Crystal record: Zr3NiGa2Al3 (P-62m)

Zr3NiGa2Al3 was derived from Sc3NiGa2Al3 (P-62m; itself a constructed crystal) by replacing Sc by Zr.

We optimised the atoms and lattice with plane-wave r2SCAN in VASP, keeping the symmetry. For comparison we relaxed it with the machine-learned potential SevenNet-l3i5.

Computing times, on virtual CPUs of a shared Intel Xeon server
Method | k-points | One run
r2SCAN (VASP) | 6×6×8 | 3.7 min on 4 CPUs
TM (VASP) | 6×6×8 | 27 min on 1 CPU
SevenNet-l3i5 | n/a | under 1 s on 1 CPU
One run is the wall time to compute the 9-atom cell from scratch, at fixed geometry with those k-points, plus any analysis of its bands, orbitals and charges, which differs between methods.

The properties listed below are for a state with no moment on Ni. The density of states is a broadened average over interpolated bands, and can be 20% or more from the value at the Fermi level itself.

The crystal is hexagonal (P-62m). Its primitive cell in extended XYZ format, in Å:
9
Lattice="6.6623 0 0 -3.3312 5.7697 0 0 0 3.9607" pbc="T T T"
Al 5.084 0 1.98
Al 0.789 1.367 1.98
Al -2.542 4.403 1.98
Zr 2.685 0 0
Zr 1.989 3.445 0
Zr -1.342 2.325 0
Ni 0 0 0
Ga 0 3.846 1.98
Ga 3.331 1.923 1.98

At 0 K, SevenNet-l3i5 finds no imaginary vibration in a supercell of 72 atoms.

Property | r2SCAN | SevenNet-l3i5
Formation energy (eV/atom) | −0.698 | −0.682
Volume per atom (Å³) | 16.92 | 17.21
Bulk modulus (GPa) | n/a | 119
Density of states at E_F (states/eV per atom) | 0.69 | n/a

It has no band gap in r2SCAN, and the states at the Fermi level are mainly Zr d and Ni d.